Relaxed point defects in Sn3GeO5 (P21)

Each is one defect in a periodic cell, named by the atoms that it adds and removes. Nearby atoms may have rearranged, and its site needn't be the most stable one. Unless it was free, the lattice is the bulk crystal's, which may come from another functional.

Co in place of one Ge atom (CoGe7O40Sn24, atomic moments summing to 4.6 μB), loosely relaxed in r2SCAN:
72
Lattice="0.6618 0 -10.975 0.3309 -10.0368 -5.4875 -10.4516 0 -5.4737" pbc="T T T"
O -8.024 -8.897 -20.353
Co -7.189 -9.764 -18.874
O -5.498 -9.202 -18.364
O -8.365 -8.934 -17.644
O -2.769 -9.108 -17.502
O -8.809 -3.351 -17.249
Sn -4.48 -9.991 -16.561
Sn -9.765 -9.993 -16.451
Sn -7.248 -7.498 -16.157
Sn -1.881 -7.521 -16.082
O -0.044 -8.428 -15.687
O -5.368 -8.32 -15.682
O -5.975 -4.086 -15.362
O -8.104 -9.088 -14.934
O -2.838 -9.006 -14.814
O -8.654 -4.276 -14.498
O -3.22 -4.276 -14.456
O -6.811 -6.541 -14.079
Ge -6.998 -4.776 -14.053
O -1.292 -6.54 -14.002
Ge -1.555 -4.787 -14.026
Sn 0.724 -7.777 -13.81
Sn -4.81 -7.567 -13.773
Sn -4.246 -2.552 -13.653
Sn -9.656 -2.546 -13.662
Ge -7.485 -9.787 -13.412
Ge -2.143 -9.788 -13.377
O -7.761 -1.535 -13.346
O -5.829 -9.285 -12.966
O -0.47 -9.319 -12.953
O -6.352 -4.073 -12.547
O -0.922 -4.018 -12.542
O -8.492 -9.108 -12.087
O -3.116 -9.138 -12.011
O -9.161 -3.378 -11.742
O -3.733 -3.368 -11.738
Sn -7.283 -2.515 -11.334
Sn -1.865 -2.51 -11.245
Sn -10.086 -10.032 -10.979
Sn -4.741 -5.025 -10.96
Sn 0.646 -5.025 -11.036
Sn -7.614 -7.504 -10.681
Sn -2.217 -7.536 -10.669
O -5.775 -8.398 -10.155
O -0.35 -8.381 -10.178
O -6.334 -4.068 -9.885
O -0.95 -4.143 -9.895
O -3.142 -9.044 -9.361
O -3.602 -4.251 -8.974
O -8.998 -4.247 -8.98
O -7.172 -6.506 -8.537
O -1.771 -6.545 -8.514
Ge -1.95 -4.78 -8.544
Ge -7.334 -4.74 -8.55
Sn -5.204 -7.53 -8.272
Sn 0.188 -7.539 -8.282
Sn -10.001 -2.51 -8.179
Sn -4.616 -2.512 -8.173
Ge -2.459 -9.773 -7.88
O -8.014 -1.515 -7.913
O -2.645 -1.516 -7.918
O -0.792 -9.271 -7.474
O -6.68 -4.018 -7.056
O -1.312 -4.059 -7.045
O -4.082 -3.314 -6.245
Sn -7.605 -2.502 -5.776
Sn -2.188 -2.505 -5.79
Sn -5.044 -5.004 -5.496
Sn 0.32 -5.035 -5.483
Sn -5.075 -0.004 -5.429
O -1.236 -4.074 -4.381
O -2.965 -1.504 -2.404

Co in place of one Ge atom (CoGe7O40Sn24, charge +2, atomic moments summing to 4.5 μB), loosely relaxed in r2SCAN:
72
Lattice="0.6618 0 -10.975 0.3309 -10.0368 -5.4875 -10.4516 0 -5.4737" pbc="T T T"
O -8.058 -8.864 -20.371
Co -7.448 -9.933 -18.876
O -5.735 -9.397 -18.4
O -8.48 -8.882 -17.653
O -2.899 -9.14 -17.503
O -8.732 -3.371 -17.294
Sn -9.632 -0.079 -16.242
Sn -1.861 -7.614 -16.11
Sn -7.284 -7.534 -16.139
O -5.391 -8.346 -15.752
O -0.109 -8.598 -15.538
O -5.879 -4.177 -15.408
O -8.111 -9.118 -14.931
O -2.88 -8.98 -14.767
O -8.512 -4.361 -14.532
O -3.18 -4.251 -14.515
O -6.794 -6.636 -14.078
Ge -6.871 -4.88 -14.093
O -1.262 -6.52 -13.972
Ge -1.546 -4.776 -14.003
Sn 0.701 -7.771 -13.788
Sn -4.732 -7.62 -13.844
Sn -4.3 -2.562 -13.771
O -8.975 -1.334 -13.804
Sn -9.757 -3.112 -13.547
Ge -7.448 -9.791 -13.415
Ge -2.151 -9.706 -13.324
O -5.779 -9.309 -12.994
O -0.531 -9.178 -12.81
O -6.264 -4.08 -12.621
O -1.004 -4.015 -12.465
O -8.433 -9.174 -12.047
O -3.167 -9.046 -11.994
O -3.778 -3.299 -11.849
O -9.041 -3.633 -11.712
Sn -1.957 -2.344 -11.399
Sn -7.213 -2.643 -11.306
Sn 0.63 -4.99 -11.154
Sn -4.944 -0.023 -11.131
Sn -4.759 -10.029 -10.969
Sn 0.619 -9.961 -10.954
Sn -4.649 -4.996 -11.023
Sn -7.61 -7.524 -10.764
Sn -2.207 -7.498 -10.643
Sn -9.992 -5.165 -10.59
O -5.823 -8.436 -10.165
O -0.364 -8.348 -10.082
O -6.318 -4.006 -9.933
O -0.546 -3.878 -9.628
O -3.193 -8.983 -9.356
O -3.429 -4.071 -9.139
O -8.922 -4.166 -8.976
O -7.203 -6.471 -8.605
Ge -7.261 -4.712 -8.552
Ge -1.858 -4.627 -8.564
O -1.717 -6.366 -8.489
Sn -5.359 -7.666 -8.232
Sn 0.163 -7.542 -8.175
Sn -4.486 -2.442 -8.154
Sn -9.932 -2.389 -8.136
Ge -2.519 -9.708 -7.879
O -7.949 -1.528 -7.944
O -2.555 -1.436 -7.815
O -0.9 -9.188 -7.4
O -6.568 -4.02 -7.082
O -1.108 -3.75 -7.15
O -3.893 -3.438 -6.344
Sn -7.519 -2.559 -5.781
Sn -2.192 -2.43 -5.641
Sn -4.913 -5.082 -5.537
O -1.19 -4.065 -4.347
O -3.001 -1.458 -2.405
